Relaxed structures: amorphous Si48.5Al40.5Y11 oxide

A learned potential made each cell by melting and quenching, and set its density. DFT then relaxed only the atoms.

A cell of the glass (Al11O49Si14Y3), relaxed in r2SCAN:
77
Lattice="10.149 0 0 0 10.149 0 0 0 10.149" pbc="T T T"
Al 1.04 3.353 0.139
O 9.858 7.106 0.06
O 8.116 5.145 0.402
Al 1.093 8.069 0.403
O 3.619 9.844 0.405
O 2.361 6.989 0.815
O 7.237 2.352 0.931
O 5.411 7.907 0.909
Si 3.016 5.548 1.021
O 9.816 2.752 1.106
Al 0.173 0.988 1.314
O 1.989 4.319 1.263
Al 8.384 3.708 1.438
Y 6.119 6.054 1.353
O 0.921 9.414 1.541
O 4.575 2.249 1.784
Si 6.084 2.452 2.157
Y 3.25 0.672 2.346
O 4.005 5.647 2.41
O 6.493 4.039 2.496
O 1.414 1.553 2.596
O 9.259 0.489 2.833
O 8.92 4.164 3.072
Al 0.428 9.397 3.296
O 6.542 1.5 3.361
O 7.381 6.398 3.414
Y 0.772 3.365 3.51
O 9.706 7.91 3.576
Al 7.811 0.433 3.834
O 2.276 9.444 3.845
Al 7.494 4.685 3.916
Si 3.598 5.306 4.022
O 7.315 8.953 4.032
O 2.613 4.096 4.101
Si 8.223 7.641 4.153
O 2.973 6.635 4.718
O 4.973 4.875 4.79
O 0.459 0.049 5.23
O 0.125 2.681 5.429
Si 2.108 9.939 5.377
O 7.202 4.016 5.493
O 8.18 1.039 5.571
O 2.897 1.202 5.675
O 8.412 7.161 5.712
Si 9.778 1.313 5.986
Si 5.707 4.158 6.066
O 4.779 7.748 6.123
Si 3.227 7.289 6.195
O 5.229 2.486 6.295
O 2.369 8.697 6.36
O 5.886 10.036 6.622
Al 6.734 1.36 6.695
Si 3.634 2.084 6.907
Si 5.551 8.613 7.239
Si 8.33 7.437 7.295
O 3.115 3.501 7.44
O 5.444 4.885 7.447
O 2.942 6.313 7.42
O 0.015 1 7.544
O 6.841 7.797 7.751
O 9.201 8.746 7.752
O 3.607 1.04 8.108
Al 3.83 4.995 8.137
O 8.753 6.108 8.081
O 7.392 1.82 8.182
O 4.635 8.651 8.584
Si 9.917 9.916 8.574
O 1.235 9.33 9.111
Al 2.57 0.439 9.319
O 0.28 4.563 9.322
Si 9.351 5.732 9.539
Al 7.463 1.148 9.738
O 9.15 0.386 9.914
O 4.068 5.211 9.946
O 6.24 0.024 10.124
O 1.581 1.658 10.103
Si 5.049 9.12 10.081

A cell of the glass (Al12O52Si14Y4), relaxed in r2SCAN:
82
Lattice="10.3647 0 0 0 10.3647 0 0 0 10.3647" pbc="T T T"
Al 9.764 0.82 0.087
O 8.863 9.543 0.24
O 8.585 1.981 0.506
O 1.749 7.377 0.468
O 4.051 9.238 0.513
Si 5.683 9.303 0.538
O 2.465 4.802 0.56
O 3.789 2.417 0.651
Si 1.316 5.877 0.824
Y 6.624 5.975 0.936
O 6.371 3.268 1
O 0.775 0.594 1.174
Al 5.086 2.395 1.725
Si 8.222 8.956 1.721
O 8.199 7.352 1.867
O 6.659 9.51 1.891
O 4.941 6.535 2.088
O 0.87 5.829 2.45
Al 0.377 0.068 2.818
O 9.334 9.398 2.812
O 7.634 5.049 2.918
O 4.641 2.184 3.353
O 1.68 3.464 3.612
Si 4.333 6.688 3.577
Si 1.643 5.047 3.718
O 1.841 10.041 3.74
O 3.167 5.572 3.871
Y 9.077 6.581 3.853
O 3.51 8.085 3.865
O 10.303 1.352 3.952
O 8.025 2.535 3.985
Si 7.539 4.077 4.203
O 5.55 6.657 4.617
Y 2.037 1.759 4.78
O 6.046 3.892 4.822
Si 2.656 9.059 4.79
Si 9.007 1.617 4.897
Si 5.127 2.584 4.86
O 0.575 5.48 4.919
O 8.535 4.837 5.237
O 5.87 1.273 5.448
O 8.463 0.252 5.468
O 3.702 10.173 5.495
O 8.1 7.677 5.609
O 3.799 2.807 5.778
Al 6.364 7.287 5.969
O 1.705 8.493 5.952
O 6.119 9.084 6.138
Si 5.168 0.011 6.185
O 9.458 2.552 6.203
Al 10.076 4.417 6.15
Al 8.222 9.267 6.475
O 1.305 3.381 6.622
O 1.157 0.669 6.656
Al 2.992 3.679 7.117
O 3.63 5.226 7.317
Al 1 9.371 7.341
Al 0.359 2.02 7.391
O 5.992 6.48 7.452
O 9.609 8.977 7.676
O 5.048 0.528 7.75
O 9.742 4.877 7.802
O 7.462 9.967 8.208
Si 4.657 6.051 8.254
Si 6.359 0.719 8.704
O 2.984 2.883 8.687
O 6.927 2.242 8.831
O 3.909 7.343 8.818
O 2 9.436 8.867
O 0.271 1.49 9.06
Si 9.244 5.431 9.209
O 8.56 6.876 9.222
Al 8.268 8.578 9.16
O 4.971 5.031 9.567
Y 2.411 1.017 9.888
O 8.026 4.456 9.858
Al 2.91 8.222 9.867
Al 3.611 3.926 10.009
O 6.54 8.182 10.097
O 5.901 0.441 10.236
Si 7.509 2.948 10.216
O 0.009 5.394 10.359

A cell of the glass (Al13O52Si14Y3), relaxed in r2SCAN:
82
Lattice="10.3273 0 0 0 10.3273 0 0 0 10.3273" pbc="T T T"
O 8.831 2.922 0.011
Si 4.644 8.646 0.082
Si 7.674 9.212 0.079
O 7.94 7.626 0.263
O 4.085 1.668 1.375
Si 4.154 3.262 1.364
O 0.547 6.218 1.396
O 1.433 10.192 1.448
O 7.989 9.895 1.507
Al 6.767 4.939 1.552
O 4.246 9.096 1.573
Al 9.151 3.035 1.736
O 5.566 3.8 1.839
O 8.421 4.606 2.123
O 0.458 3.194 2.316
O 2.988 3.957 2.269
Al 4.457 0.293 2.403
O 8.179 1.922 2.566
Si 7.601 0.465 2.841
O 6.615 6.029 2.976
Al 0.59 6.881 3.004
O 6.023 0.393 3.111
Si 1.626 3.901 3.091
Si 1.533 9.956 3.053
O 1.339 8.398 3.363
O 2.984 0.366 3.586
Al 8.25 5.549 3.591
O 1.318 5.384 3.822
O 9.416 6.809 3.926
O 0.664 0.556 4.195
O 8.438 10.282 4.193
Al 5.601 6.054 4.422
O 4.149 7.007 4.489
O 1.909 3.227 4.635
Al 2.543 1.541 4.969
O 5.084 4.486 4.998
Si 9.544 0.753 5.086
O 8.167 4.824 5.169
O 9.336 2.318 5.335
O 6.751 7.074 5.447
Al 1.504 4.811 5.549
O 4.179 1.931 5.599
Si 3.523 7.13 5.945
Si 5.112 3.238 6.001
Al 8.177 3.35 6.117
Y 9.047 6.736 6.17
O 6.592 2.684 6.257
O 2.972 8.567 6.342
O 2.607 5.853 6.39
O 1.965 0.988 6.537
O 9.559 0.186 6.639
O 0.156 5.001 6.636
Si 6.209 7.568 6.901
O 4.756 6.8 7.101
O 5.954 9.119 7.072
Y 4.081 10.084 7.264
O 4.502 3.766 7.498
O 9.959 8.161 7.494
O 7.343 6.863 7.856
Si 1.718 1.504 8.046
O 8.511 3.778 7.952
Si 9.787 9.656 8.001
O 0.926 2.852 8.265
Al 0.079 4.403 8.328
O 3.285 1.53 8.616
O 0.915 0.127 8.751
Y 3.676 5.617 8.76
Al 4.613 2.707 8.917
O 6.336 2.493 9.194
O 8.663 9.799 9.193
O 1.545 5.361 9.279
O 9.595 5.833 9.315
Si 7.661 3.388 9.351
Al 7.918 6.392 9.43
O 3.442 9.336 9.456
O 1.045 7.96 9.898
O 7.099 4.907 10.035
O 6.084 9.368 10.005
O 3.965 3.8 10.131
Si 0.628 6.441 10.139
O 4.626 7.061 10.064
Al 1.781 9.495 10.185

A cell of the glass (Al11O49Si14Y3), relaxed in r2SCAN:
77
Lattice="10.149 0 0 0 10.149 0 0 0 10.149" pbc="T T T"
O 2.567 1.711 0.021
O 7.812 9.891 0.164
Al 6.307 0.508 0.331
Al 9.486 4.205 0.26
O 6.671 6.391 0.266
O 1.44 6.798 0.277
Si 2.342 3.264 0.468
O 4.972 9.44 0.566
O 0.783 3.438 0.75
O 8.989 5.204 1.626
Al 7.237 5.376 1.588
O 5.998 1.405 1.723
O 3.289 3.549 1.84
Si 1.624 7.171 1.907
O 6.325 4.009 2.049
O 2.742 8.293 2.066
Al 4.214 9.299 2.167
O 2.055 5.721 2.551
Si 6.341 2.57 2.767
O 0.344 7.612 2.763
O 3.37 0.481 2.901
Si 3.329 4.78 2.91
O 7.206 6.41 3.057
O 5.294 8.34 3.129
O 4.57 5.779 3.229
O 0.147 1.27 3.358
O 7.803 2.285 3.406
Si 5.748 6.899 3.578
Y 9.471 5.835 3.716
Al 3.634 1.871 3.916
O 5.204 2.52 3.924
Y 1.413 9.824 3.857
Si 9.212 2.13 4.155
O 2.956 3.941 4.29
O 9.649 3.685 4.581
O 2.513 1.289 5.12
O 6.004 6.903 5.219
O 1.685 5.925 5.519
O 8.993 1.291 5.574
O 1.142 8.507 5.639
Si 2.645 4.605 5.782
O 8.729 6.07 5.873
O 7.953 8.882 6.057
Al 7.505 7.242 6.271
Si 1.961 7.375 6.358
Si 8.076 0.293 6.482
O 6.577 0.938 6.459
O 4.007 5.067 6.487
Al 4.827 6.582 6.48
O 3.537 7.711 6.46
O 1.794 3.538 6.633
Al 2.488 1.86 6.762
Y 9.497 4.168 6.793
O 4.161 1.823 7.236
O 7.665 3.427 7.443
Si 5.45 0.985 7.598
O 6.269 6.699 7.641
O 1.432 1.115 7.867
O 1.608 6.81 7.935
O 8.712 0.393 7.963
O 5.232 9.624 8.116
Si 6.936 3.271 8.851
O 9.761 5.203 8.923
O 6.151 1.751 8.988
O 5.762 4.444 8.959
O 9.284 8.164 8.954
Si 5.836 6.05 9.125
Al 0.167 6.848 9.084
Al 2.671 6.075 9.25
O 4.299 6.879 9.221
Si 1.718 0.551 9.336
Al 4.214 8.838 9.252
O 2.583 9.327 9.282
Si 9.052 9.731 9.331
O 2.829 4.417 9.572
O 0.273 0.183 10
O 8 3.354 10.045

A cell of the glass (Al11O49Si14Y3), relaxed in r2SCAN:
77
Lattice="10.149 0 0 0 10.149 0 0 0 10.149" pbc="T T T"
O 8.839 3.614 0.229
O 6.202 3.591 0.326
O 5.537 0.855 0.726
O 4.934 5.858 0.678
Si 3.305 5.838 0.778
O 0.553 8.635 0.783
Si 7.18 0.48 0.911
O 9.862 5.814 0.871
O 2.86 7.342 0.968
O 7.319 9.061 0.967
O 2.844 0.097 1.238
Si 5.943 4.8 1.338
Si 8.821 4.696 1.402
O 7.402 5.576 1.537
Y 8.732 7.704 1.713
Al 2.134 8.689 1.68
Al 4.216 0.917 2.058
O 7.863 1.229 2.127
O 2.899 4.958 2.099
O 3.514 2.444 2.477
O 9.056 4.075 2.848
O 5.338 4.327 2.78
Si 3.755 3.935 3.03
O 1.886 8.836 3.372
O 4.87 0.204 3.494
O 9.134 9.091 3.477
Al 8.497 0.668 3.645
O 9.246 6.499 3.794
O 9.677 1.826 4.22
Si 9.479 4.917 4.154
O 0.897 4.737 4.376
O 3.332 4.121 4.605
Al 9.554 7.938 4.771
O 7.301 0.507 4.861
Si 1.873 9.222 4.913
Si 4.728 0.282 5.083
O 3.221 9.897 5.433
O 0.757 0.058 5.504
Si 1.939 4.158 5.469
O 8.653 4.455 5.455
Si 0.219 1.598 5.64
O 1.157 7.813 5.569
O 4.96 1.726 5.795
O 1.431 2.675 5.904
O 8.318 8.013 5.993
O 5.493 9.218 6.008
Al 7.289 9.465 6.023
O 6.272 4.076 6.46
Si 7.793 4.521 6.821
O 1.759 5.207 6.752
O 9.416 1.512 6.926
Si 5.235 2.894 6.901
Al 1.984 6.956 6.972
O 3.549 7.617 7.039
O 3.847 3.56 7.333
Si 4.847 8.45 7.454
O 8.263 5.895 7.579
O 7.673 9.564 7.725
Al 7.806 7.628 7.82
O 6.064 7.507 7.863
O 8.293 3.53 7.999
Al 8.834 0.569 8.221
O 5.91 2.154 8.249
O 1.057 7.332 8.442
O 4.52 9.699 8.422
Al 2.867 3.567 8.754
Y 10.138 4.945 8.916
O 0.225 9.981 8.85
O 1.152 3.103 8.984
Al 4.836 1.048 9.197
O 8.867 7.782 9.294
Si 0.208 8.389 9.331
Al 7.402 2.938 9.402
O 3.392 2.004 9.5
O 2.697 5.102 9.609
O 7.921 1.199 9.689
Y 1.456 1.317 10.138

A cell of the glass (Al11O49Si14Y3), relaxed in r2SCAN:
77
Lattice="10.149 0 0 0 10.149 0 0 0 10.149" pbc="T T T"
O 8.237 1.797 0.101
O 2.483 5.951 0.306
O 0.295 8.719 0.342
O 10.032 3.986 0.586
Al 5.351 7.606 0.618
O 7.734 5.033 1.017
Al 0.783 0.145 1.062
Si 8.197 1.434 1.736
Si 8.995 4.274 1.769
Si 3.003 5.965 1.805
O 6.699 7.751 1.831
O 4.405 6.838 1.926
O 9.27 0.212 1.951
Y 8.813 8.136 2.022
O 6.799 0.834 2.227
O 1.881 10.032 2.344
O 8.544 2.847 2.437
O 3.299 4.498 2.379
O 5.005 2.655 2.756
O 9.429 5.316 2.922
O 2.01 6.665 2.908
O 4.467 0.041 3.016
Si 5.569 1.225 3.238
Al 5.827 6.816 3.155
Si 4.45 4.025 3.437
Si 2.925 0 3.54
O 5.593 5.149 3.562
O 10.083 7.669 3.963
O 7.571 6.851 4.225
Si 1.544 7.514 4.175
Al 9.154 6.128 4.41
O 2.607 8.725 4.426
O 5.431 7.954 4.521
O 2.773 1.16 4.6
O 6.085 1.359 4.746
O 3.801 3.777 4.892
Si 6.791 7.712 5.437
O 9.482 3.348 5.648
Al 3.107 2.416 5.721
O 1.652 6.818 5.701
O 7.74 8.909 5.844
Al 6.234 2.176 6.242
O 9.389 5.863 6.162
O 9.87 0.753 6.342
Y 3.953 7.784 6.332
O 6.871 3.804 6.453
Si 0.139 2.289 6.567
O 6.141 6.862 6.64
O 1.71 2.539 6.705
O 4.504 2.243 6.937
Si 0.618 6.365 6.946
Al 8.456 10.084 6.9
Al 8.56 4.159 6.954
O 7.262 1.198 7.312
O 4.364 9.388 7.521
Y 5.597 5.072 7.813
O 3.719 6.231 7.785
O 1.161 5.224 7.889
O 0.334 7.659 7.891
O 9.531 2.886 8.008
O 7.936 5.094 8.424
O 8.753 9.454 8.521
Si 4.302 2.433 8.61
O 3.575 3.836 8.839
Al 2.631 5.322 8.837
O 5.855 2.764 9.019
Al 6.972 1.376 9.058
Si 9.644 8.296 9.131
Si 4.583 9.8 9.066
O 3.757 1.079 9.268
O 6.12 10.104 9.488
Al 9.904 2.594 9.699
O 6.121 6.405 9.664
Si 7.668 5.881 9.794
O 8.693 7.166 9.951
O 0.864 1.393 10.096
O 4.163 8.62 10.066
